Relaxed structures: Al0.9375Ga0.0625As0.3125P0.6875/AlP on Al0.9375Ga0.0625As0.3125P0.6875(001)

Each layer is strained to the substrate's lattice, and an alloy is one quasirandom cell.

Bulk Al0.9375Ga0.0625As0.3125P0.6875, strained in its (001) plane (15 Al, 5 As, 1 Ga and 11 P atoms), relaxed in r2SCAN+rVV10:
32
Lattice="7.8135 0 0 0 7.8135 0 0 0 11.0434" pbc="T T T"
Al 7.768 3.907 0.642
Al 7.812 0.001 0.668
Al 3.953 3.912 0.65
Al 3.908 7.808 0.676
As 1.948 3.915 2.036
P 5.866 3.915 2.035
P 1.947 7.805 2.032
P 5.866 7.807 2.033
Al 1.951 1.911 3.413
Al 5.863 1.958 3.368
Al 1.911 5.902 3.449
Al 5.9 5.857 3.405
As 3.922 1.958 4.831
As 7.799 1.957 4.834
As 3.92 5.858 4.83
P 7.799 5.858 4.832
Al 7.764 7.774 6.221
Al 3.957 0 6.258
Al 3.909 3.909 6.288
Al 7.812 3.947 6.252
P 1.946 3.913 7.629
P 5.869 3.914 7.628
As 1.946 7.802 7.624
P 5.87 7.808 7.631
Ga 1.946 1.99 9.019
Al 5.866 1.951 8.976
Al 1.954 5.817 9.033
Al 5.86 5.864 8.986
P 3.921 1.952 10.353
P 7.798 1.952 10.354
P 3.922 5.862 10.354
P 7.799 5.862 10.354

Bulk AlP, strained in its (001) plane (AlP), relaxed in r2SCAN+rVV10:
{"group": "I-4m2", "cell": {"a": 3.907, "c": 5.4}, "sites": [["Al", "2a", 0, 0, 0], ["P", "2d", 0, 0.5, 0.75]]}

A superlattice of the two layers (47 Al, 9 As, 1 Ga and 39 P atoms), relaxed in r2SCAN:
96
Lattice="7.8135 0 0 0 7.8135 0 0 0 32.769" pbc="T T T"
Al 7.777 3.908 0.642
Al 3.945 3.917 0.658
Al 3.909 7.803 0.703
Al 7.811 7.812 0.687
As 1.946 3.917 2.048
P 5.869 3.917 2.031
P 1.945 7.802 2.05
P 5.868 7.803 2.051
Al 1.951 1.911 3.422
Al 5.864 1.962 3.371
Al 5.901 5.852 3.412
Al 1.91 5.901 3.461
As 3.923 1.959 4.833
As 7.797 1.958 4.838
As 3.92 5.855 4.834
P 7.797 5.856 4.84
Al 7.764 7.775 6.223
Al 3.958 0 6.257
Al 3.908 3.908 6.289
Al 7.811 3.946 6.254
P 1.946 3.914 7.627
P 5.868 3.913 7.627
As 1.946 7.802 7.622
P 5.869 7.808 7.631
Ga 1.946 1.991 9.015
Al 5.865 1.951 8.972
Al 1.954 5.818 9.029
Al 5.86 5.863 8.981
P 3.922 1.954 10.347
P 7.796 1.954 10.347
P 3.923 5.86 10.347
P 7.798 5.86 10.346
Al 7.811 0 11.697
Al 3.955 3.912 11.688
Al 7.766 3.906 11.679
Al 3.908 7.807 11.706
As 1.948 3.915 13.065
P 5.866 3.914 13.08
P 1.947 7.804 13.055
P 5.866 7.807 13.058
Al 1.952 1.908 14.434
Al 5.862 1.947 14.402
Al 5.902 5.868 14.438
Al 1.91 5.904 14.471
As 3.915 1.944 15.858
As 7.805 1.945 15.858
As 3.914 5.87 15.852
P 7.804 5.871 15.855
Al 0 3.948 17.248
Al 3.907 3.911 17.285
Al 3.915 7.81 17.303
Al 7.805 7.774 17.266
P 1.943 3.916 18.616
P 5.87 3.915 18.618
P 1.943 7.806 18.622
P 5.87 7.806 18.639
Al 1.944 1.955 19.961
Al 5.87 1.958 19.967
Al 1.952 5.859 19.977
Al 5.861 5.856 19.982
P 0.001 1.955 21.322
P 3.905 1.955 21.304
P 0.001 5.859 21.326
P 3.905 5.859 21.322
Al 0 0.001 22.668
Al 3.906 0.004 22.661
Al 0.001 3.906 22.67
Al 3.906 3.903 22.663
P 1.955 0.002 24.012
P 5.859 0.002 24.012
P 1.955 3.906 24.012
P 5.859 3.906 24.012
Al 1.954 1.955 25.359
Al 5.86 1.954 25.36
Al 1.954 5.859 25.358
Al 5.86 5.86 25.359
P 0.001 1.955 26.706
P 3.906 1.955 26.706
P 0.001 5.858 26.706
P 3.906 5.858 26.706
Al 0.004 0.001 28.05
Al 3.903 0 28.048
Al 0.001 3.906 28.058
Al 3.906 3.907 28.056
P 1.955 0.002 29.402
P 5.859 0.002 29.385
P 1.955 3.905 29.408
P 5.859 3.905 29.405
Al 5.856 1.943 30.744
Al 1.954 5.863 30.75
Al 5.86 5.871 30.737
Al 1.958 1.951 30.757
P 3.913 1.942 32.11
P 7.807 1.942 32.09
P 3.914 5.872 32.091
P 7.807 5.872 32.086
